Relaxed structures: GaN/In0.125Ga0.875N on Al0.1875Ga0.8125N(0001)

Each layer is strained to the substrate's lattice, and an alloy is one quasirandom cell.

A superlattice of the two layers (Ga44In4N48), relaxed in r2SCAN:
96
Lattice="6.334 0 0 -3.167 5.4854 0 0 0 31.4876" pbc="T T T"
N 1.592 0.896 0.639
N 4.742 0.896 0.639
N 3.167 3.653 0.605
N 0 3.653 0.82
Ga 0 1.796 1.315
Ga 3.167 1.826 1.289
Ga -1.605 4.568 1.337
Ga 1.605 4.568 1.337
N 3.167 1.827 3.243
N 0 1.81 3.26
N -1.596 4.569 3.275
N 1.596 4.569 3.275
Ga 1.586 0.912 3.91
Ga 4.748 0.912 3.91
Ga 0 3.649 3.889
Ga 3.167 3.647 3.922
N 0 3.654 5.839
N 1.586 0.914 5.852
N 4.748 0.914 5.852
N 3.167 3.652 5.86
Ga 0 1.828 6.492
Ga 3.167 1.825 6.504
Ga -1.58 4.569 6.493
Ga 1.58 4.569 6.493
N 0 1.83 8.436
N 3.167 1.827 8.444
N -1.581 4.573 8.436
N 1.581 4.573 8.436
Ga 1.581 0.915 9.086
Ga 4.753 0.915 9.086
Ga 0 3.657 9.086
Ga 3.167 3.66 9.077
N 1.58 0.918 11.03
N 4.754 0.918 11.03
N 0 3.658 11.03
N 3.167 3.663 11.017
Ga 0 1.833 11.688
Ga 3.167 1.837 11.661
Ga -1.587 4.572 11.67
Ga 1.586 4.572 11.67
N 0 1.836 13.641
N 3.167 1.844 13.598
N -1.59 4.572 13.612
N 1.59 4.572 13.612
Ga 1.602 0.915 14.251
Ga 4.732 0.915 14.251
Ga 0 3.679 14.266
Ga 3.167 3.658 14.276
N 1.683 0.874 16.175
N 4.651 0.874 16.175
N 3.167 3.653 16.237
N 0 3.769 16.201
In 0 1.822 16.932
Ga 3.167 1.825 16.911
Ga -1.59 4.59 16.878
Ga 1.59 4.59 16.878
N -1.674 4.635 18.822
N 1.674 4.635 18.822
N 3.167 1.827 18.898
N 0 1.735 19.024
Ga 3.167 3.671 19.539
Ga 1.593 0.903 19.602
Ga 4.741 0.903 19.602
In 0 3.702 19.642
N 3.167 3.657 21.516
N 1.59 0.899 21.564
N 4.744 0.899 21.564
N 0 3.654 21.744
Ga 3.167 1.832 22.202
Ga 0 1.799 22.251
Ga -1.609 4.569 22.258
Ga 1.608 4.569 22.258
N 3.167 1.84 24.148
N 0 1.818 24.209
N -1.603 4.569 24.193
N 1.603 4.569 24.193
Ga 1.604 0.912 24.822
Ga 4.73 0.912 24.822
Ga 0 3.671 24.815
Ga 3.167 3.647 24.859
N 1.685 0.872 26.745
N 4.649 0.872 26.745
N 3.167 3.647 26.812
N 0 3.765 26.758
Ga -1.588 4.586 27.444
Ga 1.588 4.586 27.444
In 0 1.82 27.497
Ga 3.167 1.821 27.486
N -1.675 4.632 29.389
N 1.675 4.632 29.389
N 3.167 1.825 29.469
N 0 1.732 29.591
Ga 3.167 3.668 30.109
Ga 1.594 0.9 30.169
Ga 4.74 0.9 30.169
In 0 3.7 30.206

A superlattice of the two layers (Ga45In3N48), relaxed in r2SCAN:
96
Lattice="6.334 0 0 -3.167 5.4854 0 0 0 31.4876" pbc="T T T"
N 0 1.807 0.65
N 3.167 1.823 0.63
N -1.596 4.566 0.663
N 1.596 4.566 0.663
Ga 1.586 0.909 1.302
Ga 4.748 0.909 1.302
Ga 0 3.646 1.282
Ga 3.167 3.643 1.312
N 1.586 0.91 3.249
N 4.748 0.91 3.249
N 0 3.65 3.237
N 3.167 3.648 3.255
Ga 0 1.825 3.894
Ga 3.167 1.822 3.905
Ga -1.581 4.565 3.894
Ga 1.581 4.565 3.894
N 0 1.826 5.843
N -1.583 4.568 5.843
N 1.583 4.568 5.843
N 3.167 1.825 5.85
Ga 1.582 0.911 6.494
Ga 4.752 0.911 6.494
Ga 0 3.654 6.494
Ga 3.167 3.656 6.493
N 1.582 0.913 8.442
N 4.752 0.913 8.442
N 0 3.656 8.442
N 3.167 3.658 8.442
Ga 0 1.829 9.094
Ga 3.167 1.828 9.085
Ga -1.583 4.57 9.094
Ga 1.583 4.57 9.094
N 0 1.832 11.044
N 3.167 1.83 11.03
N -1.582 4.572 11.043
N 1.582 4.572 11.043
Ga 1.588 0.918 11.685
Ga 4.746 0.918 11.685
Ga 0 3.659 11.701
Ga 3.167 3.654 11.687
N 1.591 0.922 13.63
N 4.743 0.922 13.63
N 3.167 3.65 13.631
N 0 3.659 13.66
Ga 0 1.815 14.277
Ga 3.167 1.831 14.307
Ga -1.598 4.583 14.281
Ga 1.597 4.583 14.281
N 0 1.725 16.209
N -1.674 4.627 16.211
N 1.674 4.627 16.211
N 3.167 1.83 16.276
Ga 1.573 0.914 16.924
Ga 4.76 0.914 16.924
Ga 3.167 3.669 16.92
In 0 3.659 16.97
N 1.577 0.916 18.896
N 4.756 0.916 18.896
N 3.167 3.664 18.884
N 0 3.658 19.078
Ga 3.167 1.835 19.542
Ga 0 1.812 19.614
Ga -1.606 4.582 19.597
Ga 1.605 4.582 19.597
N 3.167 1.842 21.495
N -1.6 4.577 21.539
N 1.6 4.577 21.539
N 0 1.825 21.57
Ga 1.605 0.917 22.179
Ga 4.729 0.917 22.179
Ga 0 3.679 22.172
Ga 3.167 3.653 22.205
N 1.684 0.875 24.106
N 4.65 0.875 24.106
N 0 3.769 24.118
N 3.167 3.65 24.166
Ga 3.167 1.824 24.847
Ga -1.588 4.589 24.806
Ga 1.588 4.589 24.806
In 0 1.824 24.863
N 3.167 1.825 26.837
N -1.674 4.631 26.757
N 1.675 4.631 26.757
N 0 1.733 26.959
Ga 1.593 0.9 27.54
Ga 4.741 0.9 27.54
Ga 3.167 3.668 27.483
In 0 3.701 27.582
N 1.592 0.894 29.506
N 4.742 0.894 29.506
N 3.167 3.652 29.471
N 0 3.651 29.686
Ga 0 1.794 30.187
Ga 3.167 1.823 30.157
Ga -1.605 4.567 30.208
Ga 1.605 4.567 30.208
